Relaxed structures from a DFT study of Ru(cyclo[CH2CHCHCHCHCH])(C6H6) adsorbed on Ru/Si-terminated CsCl-type RuSi(110)

They can include metastable forms and reference structures, such as a clean host or a free molecule. Learned potentials proposed many of the starting structures, and made any amorphous part.

A slab (C12H13Ru57Si56), relaxed in rev-vdW-DF2 with the first 56 atoms held:
138
Lattice="14.3579 0 0 -4.786 11.8446 0 0 0 25" pbc="T T F"
Si 3.59 0 6
Si 10.768 0 6
Ru 1.196 0.846 6
Ru 8.375 0.846 6
Si 5.982 1.692 6
Si 13.161 1.692 6
Ru 3.59 2.538 6
Ru 10.768 2.538 6
Si 1.196 3.384 6
Si 8.375 3.384 6
Ru -1.196 4.23 6
Ru 5.982 4.23 6
Si 3.59 5.076 6
Si 10.768 5.076 6
Ru 1.196 5.922 6
Ru 8.375 5.922 6
Si -1.196 6.768 6
Si 5.982 6.768 6
Ru 3.59 7.614 6
Ru 10.768 7.614 6
Si 1.197 8.46 6
Si 8.375 8.46 6
Ru -1.196 9.306 6
Ru 5.982 9.306 6
Si -3.59 10.152 6
Si 3.59 10.152 6
Ru 1.197 10.999 6
Ru 8.375 10.999 6
Si 0 0 8.072
Si 7.179 0 8.072
Ru 4.786 0.846 8.072
Ru 11.965 0.846 8.072
Si 2.393 1.692 8.072
Si 9.572 1.692 8.072
Ru 0 2.538 8.072
Ru 7.179 2.538 8.072
Si 4.786 3.384 8.072
Si 11.965 3.384 8.072
Ru 2.393 4.23 8.072
Ru 9.572 4.23 8.072
Si 0 5.076 8.072
Si 7.179 5.076 8.072
Ru -2.393 5.922 8.072
Ru 4.786 5.922 8.072
Si 2.393 6.768 8.072
Si 9.572 6.768 8.072
Ru 0 7.614 8.072
Ru 7.179 7.614 8.072
Si -2.393 8.46 8.072
Si 4.786 8.46 8.072
Ru 2.393 9.306 8.072
Ru 9.572 9.306 8.072
Si 0 10.152 8.072
Si 7.179 10.152 8.072
Ru -2.393 10.999 8.072
Ru 4.786 10.999 8.072
Ru 10.73 7.632 10.047
Ru 8.403 10.998 10.049
Ru 1.198 0.872 10.097
Ru 8.387 0.857 10.081
Ru 3.574 2.594 10.121
Ru 10.752 2.572 10.133
Ru 5.992 4.233 10.087
Ru 1.201 5.867 10.135
Ru 8.414 5.851 10.134
Ru 3.57 7.596 10.08
Ru -1.203 9.303 10.061
Ru 5.972 9.305 10.074
Ru 1.209 10.993 10.074
Si 5.966 11.813 10.149
Si 5.987 1.69 10.162
Si 13.165 1.673 10.208
Si 8.381 3.381 10.226
Ru -1.202 4.195 10.163
Si 3.59 5.083 10.216
Si -1.198 6.786 10.181
Si 5.98 6.767 10.163
Si 1.203 8.475 10.177
Si 8.368 8.483 10.174
Si -3.592 10.149 10.168
Si 3.587 10.148 10.185
Si -1.184 11.839 10.167
Si 1.19 3.377 10.289
Si 10.799 5.091 10.256
Ru 11.928 0.696 12.086
Ru 4.804 0.84 12.099
Ru 7.155 2.511 12.12
Ru 4.815 5.953 12.12
Ru -2.412 6.119 12.137
Ru 7.178 7.599 12.092
Ru 0.032 7.673 12.106
Ru 2.415 9.307 12.123
Ru 9.556 9.331 12.124
Ru -2.38 10.988 12.094
Ru 4.768 10.988 12.122
Si 9.544 1.64 12.235
Si 2.426 1.66 12.233
Si 4.813 3.386 12.229
Si 9.565 6.819 12.155
Si 9.57 11.813 12.224
Ru 0.032 2.441 12.262
Si 11.884 3.076 12.3
Ru 2.392 4.229 12.318
Ru 9.632 4.19 12.349
Si 7.187 5.067 12.254
Si 0.071 5.177 12.271
Si 2.417 6.806 12.252
Si -2.375 8.53 12.28
Si 4.811 8.479 12.334
Si 0.033 10.18 12.317
Si 2.385 11.827 12.335
Si 7.117 10.049 12.388
Ru -1.515 4.386 13.889
C 0.402 2.266 14.53
C 1.591 4.454 14.502
C 9.83 5.042 14.527
C 9.516 3.673 14.616
C 2.83 3.76 14.59
H 9.016 5.771 14.588
H 10.585 1.761 14.749
H 8.459 3.412 14.725
C 1.674 1.625 14.843
C 0.325 3.725 14.822
H 3.731 4.338 14.809
H 1.602 5.519 14.756
H -0.462 1.69 14.877
C 2.836 2.345 14.911
H 1.682 0.548 15.033
C 11.156 5.544 14.955
H 11.259 6.627 15.043
H 3.782 1.859 15.155
C 10.476 2.717 15.292
C 11.828 3.311 15.606
C 11.952 4.713 15.799
H 0.057 3.945 15.876
H 12.493 2.66 16.181
H 10 2.436 16.257
H -1.671 5.157 16.474

A slab (C12H13Ru57Si56), relaxed in rev-vdW-DF2 with the first 56 atoms held:
138
Lattice="14.3579 0 0 -4.786 11.8446 0 0 0 25" pbc="T T F"
Si 3.59 0 6
Si 10.768 0 6
Ru 1.196 0.846 6
Ru 8.375 0.846 6
Si 5.982 1.692 6
Si 13.161 1.692 6
Ru 3.59 2.538 6
Ru 10.768 2.538 6
Si 1.196 3.384 6
Si 8.375 3.384 6
Ru -1.196 4.23 6
Ru 5.982 4.23 6
Si 3.59 5.076 6
Si 10.768 5.076 6
Ru 1.196 5.922 6
Ru 8.375 5.922 6
Si -1.196 6.768 6
Si 5.982 6.768 6
Ru 3.59 7.614 6
Ru 10.768 7.614 6
Si 1.197 8.46 6
Si 8.375 8.46 6
Ru -1.196 9.306 6
Ru 5.982 9.306 6
Si -3.59 10.152 6
Si 3.59 10.152 6
Ru 1.197 10.999 6
Ru 8.375 10.999 6
Si 0 0 8.072
Si 7.179 0 8.072
Ru 4.786 0.846 8.072
Ru 11.965 0.846 8.072
Si 2.393 1.692 8.072
Si 9.572 1.692 8.072
Ru 0 2.538 8.072
Ru 7.179 2.538 8.072
Si 4.786 3.384 8.072
Si 11.965 3.384 8.072
Ru 2.393 4.23 8.072
Ru 9.572 4.23 8.072
Si 0 5.076 8.072
Si 7.179 5.076 8.072
Ru -2.393 5.922 8.072
Ru 4.786 5.922 8.072
Si 2.393 6.768 8.072
Si 9.572 6.768 8.072
Ru 0 7.614 8.072
Ru 7.179 7.614 8.072
Si -2.393 8.46 8.072
Si 4.786 8.46 8.072
Ru 2.393 9.306 8.072
Ru 9.572 9.306 8.072
Si 0 10.152 8.072
Si 7.179 10.152 8.072
Ru -2.393 10.999 8.072
Ru 4.786 10.999 8.072
Ru 1.225 0.785 10.118
Ru 8.388 0.798 10.129
Ru 3.561 2.549 10.06
Ru 10.755 2.533 10.075
Ru -1.202 4.237 10.072
Ru 5.978 4.225 10.068
Ru 1.222 5.928 10.067
Ru 8.392 5.915 10.075
Ru 3.569 7.649 10.114
Ru 10.786 7.623 10.074
Ru -1.208 9.354 10.142
Ru 5.958 9.351 10.11
Ru 1.201 10.976 10.149
Ru 8.374 10.998 10.082
Si 3.614 0.013 10.241
Si 10.782 0.012 10.199
Si 5.987 1.706 10.187
Si 13.165 1.704 10.159
Si 1.196 3.412 10.175
Si 8.382 3.394 10.182
Si 3.587 5.071 10.179
Si 10.772 5.075 10.183
Si 5.998 6.747 10.167
Si -1.193 6.752 10.157
Si 1.209 8.466 10.239
Si 8.377 8.45 10.158
Si -3.593 10.15 10.206
Si 3.571 10.162 10.267
Ru 12.006 0.895 12.105
Ru 4.78 0.971 12.133
Ru 0.007 2.539 12.091
Ru 7.207 2.579 12.114
Ru 2.387 4.245 12.129
Ru 9.596 4.232 12.125
Ru 4.797 5.903 12.106
Ru 11.963 5.922 12.117
Ru -0.016 7.52 12.108
Ru 7.194 7.602 12.096
Si 4.834 8.392 12.126
Ru 9.544 9.268 12.102
Si 14.345 0.006 12.226
Si 2.383 1.73 12.166
Si 9.582 1.722 12.23
Si -2.415 8.42 12.206
Si 7.207 10.15 12.227
Si 7.156 0.057 12.341
Si 4.798 3.411 12.279
Si 11.99 3.404 12.328
Si 7.203 5.095 12.323
Si 9.565 6.745 12.326
Si 2.388 6.75 12.262
Ru 2.478 9.311 12.299
Ru -2.398 10.979 12.317
Ru 4.822 11.034 12.276
Si -0.038 5.006 12.362
Si -0.087 9.932 12.358
Ru 0.772 11.106 14.125
H 5.286 9.172 14.402
C 4.552 9.984 14.356
C -2.678 10.418 14.54
C -2.292 11.772 14.504
H 1.71 0.69 14.562
C 3.173 9.606 14.65
H -3.751 10.21 14.601
C 5.005 11.314 14.567
H -1.707 8.451 14.659
H 6.079 11.497 14.658
H 3.007 8.548 14.87
C 3.82 0.35 15.019
C 8.911 0.426 15.185
H 3.952 1.425 15.159
C -1.802 9.397 15.222
H 9.271 1.445 15.344
C 2.394 10.543 15.438
C 7.684 0.04 15.647
C -0.453 9.92 15.626
C -0.301 11.303 15.922
H 7.094 0.742 16.243
H -2.33 9.105 16.156
H 0.141 9.2 16.197
H 1.864 10.095 16.283
H 0.337 11.676 16.726

A slab (C12H13Ru57Si56), relaxed in rev-vdW-DF2 with the first 56 atoms held:
138
Lattice="14.3579 0 0 -4.786 11.8446 0 0 0 25" pbc="T T F"
Si 3.59 0 6
Si 10.768 0 6
Ru 1.196 0.846 6
Ru 8.375 0.846 6
Si 5.982 1.692 6
Si 13.161 1.692 6
Ru 3.59 2.538 6
Ru 10.768 2.538 6
Si 1.196 3.384 6
Si 8.375 3.384 6
Ru -1.196 4.23 6
Ru 5.982 4.23 6
Si 3.59 5.076 6
Si 10.768 5.076 6
Ru 1.196 5.922 6
Ru 8.375 5.922 6
Si -1.196 6.768 6
Si 5.982 6.768 6
Ru 3.59 7.614 6
Ru 10.768 7.614 6
Si 1.197 8.46 6
Si 8.375 8.46 6
Ru -1.196 9.306 6
Ru 5.982 9.306 6
Si -3.59 10.152 6
Si 3.59 10.152 6
Ru 1.197 10.999 6
Ru 8.375 10.999 6
Si 0 0 8.072
Si 7.179 0 8.072
Ru 4.786 0.846 8.072
Ru 11.965 0.846 8.072
Si 2.393 1.692 8.072
Si 9.572 1.692 8.072
Ru 0 2.538 8.072
Ru 7.179 2.538 8.072
Si 4.786 3.384 8.072
Si 11.965 3.384 8.072
Ru 2.393 4.23 8.072
Ru 9.572 4.23 8.072
Si 0 5.076 8.072
Si 7.179 5.076 8.072
Ru -2.393 5.922 8.072
Ru 4.786 5.922 8.072
Si 2.393 6.768 8.072
Si 9.572 6.768 8.072
Ru 0 7.614 8.072
Ru 7.179 7.614 8.072
Si -2.393 8.46 8.072
Si 4.786 8.46 8.072
Ru 2.393 9.306 8.072
Ru 9.572 9.306 8.072
Si 0 10.152 8.072
Si 7.179 10.152 8.072
Ru -2.393 10.999 8.072
Ru 4.786 10.999 8.072
Ru 1.197 0.849 10.077
Ru 8.341 0.896 10.141
Ru 3.594 2.534 10.07
Ru 10.774 2.529 10.079
Ru -1.192 4.237 10.082
Ru 6.015 4.195 10.095
Ru 8.373 5.924 10.086
Ru 1.164 5.961 10.114
Ru 3.566 7.65 10.097
Ru 10.764 7.622 10.082
Ru -1.172 9.278 10.105
Ru 5.972 9.3 10.08
Ru 1.238 10.974 10.117
Ru 8.374 10.993 10.09
Si 10.774 -0.001 10.174
Si 5.98 1.687 10.227
Si 13.162 1.689 10.187
Si 1.196 3.375 10.17
Si 8.376 3.392 10.212
Si 3.592 5.062 10.16
Si 10.77 5.076 10.159
Si -1.212 6.763 10.2
Si 5.985 6.779 10.164
Si 8.371 8.465 10.19
Si -3.596 10.149 10.181
Si 3.585 10.153 10.224
Si -1.2 11.832 10.182
Si 1.191 8.488 10.269
Ru 4.77 0.823 12.116
Ru 11.971 0.841 12.128
Ru 0 2.541 12.115
Ru 2.384 4.203 12.101
Ru 9.61 4.238 12.109
Ru 4.809 5.927 12.079
Ru 11.925 5.904 12.114
Si 2.439 6.683 12.115
Ru 7.171 7.615 12.122
Ru 9.567 9.299 12.131
Ru -2.421 10.988 12.11
Ru 4.816 11.015 12.113
Si 9.595 1.702 12.214
Si 4.769 3.405 12.172
Si -0.023 5.053 12.242
Si 7.207 5.114 12.227
Si -2.405 8.462 12.232
Si 2.382 1.665 12.275
Ru 7.141 2.584 12.293
Si 11.976 3.373 12.309
Si 9.555 6.771 12.315
Ru -0.022 7.64 12.268
Si 4.811 8.474 12.264
Ru 2.39 9.214 12.292
Si 7.204 10.158 12.314
Si 9.562 11.843 12.304
Si 2.427 11.836 12.351
Si -0.062 10.186 12.482
C 1.015 7.522 14.312
Ru 1.247 11.171 14.338
C 7.652 2.165 14.484
C 6.476 2.936 14.524
H 1.136 6.456 14.525
C -0.262 8.114 14.467
C 2.221 8.367 14.475
H 4.304 2.546 14.6
H 8.603 2.698 14.604
H 6.596 4.016 14.637
H 3.155 7.807 14.573
H -1.092 7.47 14.774
C 7.652 0.781 15.033
C -0.309 9.489 15.052
H 8.64 0.326 15.155
C 5.225 2.388 15.182
H -1.301 9.868 15.309
C 2.084 9.439 15.449
C 5.34 0.958 15.661
C 0.783 9.81 15.911
C 6.646 0.476 15.998
H 2.968 9.701 16.039
H 5.085 3.014 16.092
H 4.507 0.647 16.303
H 0.622 10.314 16.865
H 2.083 11.725 16.885

A slab (C12H13Ru57Si56), relaxed in rev-vdW-DF2 with the first 56 atoms held:
138
Lattice="14.3579 0 0 -4.786 11.8446 0 0 0 25" pbc="T T F"
Si 3.59 0 6
Si 10.768 0 6
Ru 1.196 0.846 6
Ru 8.375 0.846 6
Si 5.982 1.692 6
Si 13.161 1.692 6
Ru 3.59 2.538 6
Ru 10.768 2.538 6
Si 1.196 3.384 6
Si 8.375 3.384 6
Ru -1.196 4.23 6
Ru 5.982 4.23 6
Si 3.59 5.076 6
Si 10.768 5.076 6
Ru 1.196 5.922 6
Ru 8.375 5.922 6
Si -1.196 6.768 6
Si 5.982 6.768 6
Ru 3.59 7.614 6
Ru 10.768 7.614 6
Si 1.197 8.46 6
Si 8.375 8.46 6
Ru -1.196 9.306 6
Ru 5.982 9.306 6
Si -3.59 10.152 6
Si 3.59 10.152 6
Ru 1.197 10.999 6
Ru 8.375 10.999 6
Si 0 0 8.072
Si 7.179 0 8.072
Ru 4.786 0.846 8.072
Ru 11.965 0.846 8.072
Si 2.393 1.692 8.072
Si 9.572 1.692 8.072
Ru 0 2.538 8.072
Ru 7.179 2.538 8.072
Si 4.786 3.384 8.072
Si 11.965 3.384 8.072
Ru 2.393 4.23 8.072
Ru 9.572 4.23 8.072
Si 0 5.076 8.072
Si 7.179 5.076 8.072
Ru -2.393 5.922 8.072
Ru 4.786 5.922 8.072
Si 2.393 6.768 8.072
Si 9.572 6.768 8.072
Ru 0 7.614 8.072
Ru 7.179 7.614 8.072
Si -2.393 8.46 8.072
Si 4.786 8.46 8.072
Ru 2.393 9.306 8.072
Ru 9.572 9.306 8.072
Si 0 10.152 8.072
Si 7.179 10.152 8.072
Ru -2.393 10.999 8.072
Ru 4.786 10.999 8.072
Ru 1.194 0.869 10.065
Ru 8.329 0.878 10.148
Ru 3.611 2.516 10.085
Ru 10.756 2.526 10.084
Ru -1.196 4.228 10.083
Ru 6.037 4.183 10.1
Si 3.599 5.064 10.143
Ru 8.388 5.927 10.078
Ru 1.145 5.982 10.114
Si 6.008 6.774 10.149
Ru 3.581 7.624 10.059
Ru 10.79 7.629 10.087
Ru -1.154 9.295 10.136
Ru 5.985 9.291 10.079
Ru 8.372 11.001 10.087
Si 3.569 0.01 10.213
Si 13.154 1.688 10.193
Si 1.175 3.374 10.152
Si 8.387 3.382 10.22
Si 10.774 5.078 10.157
Si -1.202 6.78 10.23
Si 8.38 8.46 10.187
Si -3.611 10.148 10.159
Si 3.59 10.134 10.213
Ru 1.207 10.989 10.206
Si 5.984 11.841 10.172
Si 5.981 1.686 10.286
Si 1.216 8.481 10.313
Ru 11.947 0.843 12.128
Ru -0.006 2.545 12.124
Si 4.748 3.431 12.12
Ru 2.347 4.223 12.061
Ru 9.614 4.261 12.119
Ru 4.852 5.908 12.058
Ru 11.939 5.892 12.122
Si 2.484 6.65 12.088
Ru 7.19 7.598 12.121
Ru 9.562 9.301 12.124
Ru -2.515 11.01 12.1
Ru 4.817 10.995 12.101
Si 2.34 1.685 12.243
Si 9.593 1.725 12.243
Si -0.035 5.072 12.241
Si 7.231 5.103 12.246
Si -0.21 10.246 12.245
Si 7.247 0.042 12.29
Ru 4.715 0.957 12.287
Ru 7.16 2.558 12.33
Si 11.968 3.363 12.316
Si 9.581 6.786 12.338
Ru -0.027 7.687 12.324
Si -2.44 8.444 12.276
Si 4.903 8.46 12.273
Ru 2.545 9.043 12.338
Si 7.2 10.146 12.331
Si 9.488 11.843 12.342
Ru 1.264 10.768 14.001
C 0.958 7.314 14.381
C 2.256 8.004 14.424
C 4.487 1.693 14.462
C 6.588 3.095 14.488
H 4.564 3.894 14.465
H 0.968 6.229 14.511
H 3.123 7.345 14.54
C 7.329 1.887 14.551
H 3.418 1.683 14.711
H 7.106 4.023 14.749
C -0.219 8.033 14.694
H 8.397 1.951 14.774
C 5.128 3.028 14.856
H -1.147 7.481 14.857
C 5.22 0.621 15.132
C 6.648 0.684 15.113
C 2.32 9.234 15.201
C -0.109 9.338 15.326
H 3.307 9.549 15.547
H -1.023 9.786 15.722
H 7.214 0.242 15.941
C 1.15 9.739 15.854
H 4.703 0.111 15.952
H 5.06 3.125 15.964
H 1.216 10.395 16.725
